Relaxed structures: PbZr0.75Sn0.25O3/Ba0.5Sr0.5HfO3 on SrHf0.75Ti0.25O3(001)

Each layer is strained to the substrate's lattice, and an alloy is one ordered cell. In a superlattice, the layers' middles were held while the interfaces relaxed.

Bulk PbZr0.75Sn0.25O3, strained in its (001) plane, started from a⁻a⁻c⁺ tilts (PbZr0.75Sn0.25O3), relaxed in r2SCAN:
{"group": "P-1", "cell": {"a": 5.716, "b": 5.716, "c": 8.383, "alpha": 90.01, "beta": 90.02, "gamma": 90.0}, "sites": [["O", "2i", 0.0071, 0.0572, 0.2498], ["O", "2i", 0.1969, 0.6964, 0.0265], ["O", "2i", 0.2164, 0.7116, 0.4722], ["O", "2i", 0.2872, 0.2168, 0.5283], ["O", "2i", 0.3037, 0.1963, 0.9744], ["O", "2i", 0.491, 0.5581, 0.7487], ["Pb", "2i", 0.0172, 0.5028, 0.7477], ["Pb", "2i", 0.484, 0.0024, 0.2515], ["Sn", "1h", 0.5, 0.5, 0.5], ["Zr", "1a", 0, 0, 0], ["Zr", "1b", 0, 0, 0.5], ["Zr", "1e", 0.5, 0.5, 0]]}

Bulk PbZr0.75Sn0.25O3, strained in its (001) plane, started from a⁻a⁻c⁻ tilts (PbZr0.75Sn0.25O3), relaxed in r2SCAN:
{"group": "P-1", "cell": {"a": 5.716, "b": 5.716, "c": 8.405, "alpha": 90.25, "beta": 90.33, "gamma": 90.0}, "sites": [["O", "2i", 0.0341, 0.964, 0.2497], ["O", "2i", 0.1914, 0.3089, 0.0005], ["O", "2i", 0.2134, 0.7093, 0.5267], ["O", "2i", 0.2952, 0.2094, 0.4988], ["O", "2i", 0.3051, 0.8047, 0.9752], ["O", "2i", 0.464, 0.5363, 0.2513], ["Pb", "2i", 0.0118, 0.5106, 0.2471], ["Pb", "2i", 0.491, 0.9906, 0.2566], ["Sn", "1h", 0.5, 0.5, 0.5], ["Zr", "1a", 0, 0, 0], ["Zr", "1b", 0, 0, 0.5], ["Zr", "1e", 0.5, 0.5, 0]]}

A superlattice of the two layers (5 Ba, 11 Hf, 72 O, 13 Pb, 3 Sn, 6 Sr and 10 Zr atoms), relaxed in r2SCAN:
120
Lattice="5.716 0 0 0 5.716 0 0.1211 -0.1581 50.485" pbc="T T T"
O 1.135 1.711 -0.002
Hf 5.71 5.713 -0.001
O 4.591 3.986 0.201
Ba 2.861 -0.006 2.095
O 0.022 0.064 2.106
O 2.791 2.83 2.109
Sr 0.021 2.831 2.151
Hf 5.717 0.001 4.214
O 1.664 1.191 4.24
O 4.554 1.699 4.223
Hf 2.854 2.854 4.216
O 1.155 4.016 4.222
O 4.058 4.512 4.186
Ba 2.861 -0.004 6.318
O 5.708 -0.007 6.32
O 2.861 2.865 6.321
Sr 5.716 2.858 6.325
Hf 5.716 0 8.426
O 4.05 1.192 8.426
O 1.153 1.705 8.426
Hf 2.858 2.858 8.426
O 4.563 4.011 8.426
O 1.666 4.524 8.426
Ba 2.858 0 10.532
O 5.716 0 10.532
O 2.858 2.858 10.532
Sr 5.716 2.858 10.532
Hf 5.716 0 12.638
O 1.666 1.192 12.638
O 4.563 1.705 12.638
Hf 2.858 2.858 12.638
O 1.153 4.011 12.638
O 4.05 4.524 12.638
Ba 2.858 0 14.745
O 5.716 0 14.745
O 2.858 2.858 14.745
Sr 5.716 2.858 14.745
O 1.146 1.712 16.82
Hf 5.718 0.006 16.851
O 4.049 1.196 16.855
Hf 2.852 2.857 16.853
O 4.552 4.022 16.877
O 1.663 4.525 16.853
Sr 5.718 2.859 18.94
Ba 2.858 0.002 18.969
O 5.755 0.038 18.959
O 2.814 2.819 18.96
O 4.585 1.711 21.018
O 1.147 3.989 21.026
O 4.043 4.53 21.002
Hf 5.728 -0.007 21.063
Hf 2.868 2.85 21.068
O 1.682 1.177 21.207
Sr 5.708 2.872 23.097
O 2.995 2.98 23.163
Pb 2.957 5.631 23.189
O 5.572 5.587 23.155
O 1.109 1.748 25.053
Zr 5.745 -0.015 25.256
O 3.971 1.07 25.276
Zr 2.879 2.834 25.264
O 1.782 4.596 25.265
O 4.638 3.933 25.365
Pb 2.825 0.047 27.36
O 0.222 0.164 27.361
O 2.68 2.618 27.384
Pb 0.092 2.769 27.389
O 4.077 4.467 29.256
Zr 5.748 -0.042 29.469
O 4.558 1.652 29.459
Sn 2.893 2.819 29.472
O 1.224 3.982 29.473
O 1.704 1.169 29.683
Pb 5.703 2.86 31.514
O 3.101 3.01 31.561
O 5.556 5.473 31.574
Pb 2.958 5.599 31.596
O 1.162 1.684 33.467
Zr 5.763 -0.061 33.676
O 3.997 1.033 33.68
Zr 2.905 2.797 33.676
O 1.812 4.561 33.671
O 4.647 3.91 33.885
Pb 2.853 -0.005 35.753
O 0.262 0.122 35.775
O 2.707 2.579 35.788
Pb 0.11 2.733 35.833
O 4.119 4.412 37.654
Zr 5.781 -0.085 37.878
O 4.584 1.602 37.868
Sn 2.923 2.773 37.878
O 1.262 3.944 37.888
O 1.728 1.133 38.102
Pb 5.736 2.813 39.924
O 3.14 2.967 39.968
O 5.585 5.424 39.982
Pb 2.993 5.551 40.004
O 1.201 1.634 41.876
Zr 5.8 -0.109 42.081
O 4.036 0.987 42.08
Zr 2.943 2.75 42.078
O 1.848 4.511 42.074
O 4.685 3.862 42.287
Pb 2.892 -0.054 44.157
O 0.291 0.067 44.182
O 2.754 2.538 44.193
Pb 0.147 2.687 44.24
O 4.143 4.382 46.073
Zr 5.824 -0.128 46.286
O 4.64 1.571 46.283
Sn 2.961 2.724 46.277
O 1.285 3.881 46.298
O 1.79 1.064 46.483
Pb 5.745 2.795 48.375
O 3.188 2.922 48.353
O 5.632 5.367 48.39
Pb 3.038 5.494 48.378
O 4.122 0.983 50.418
O 1.825 4.421 50.416
Zr 2.977 2.702 50.472
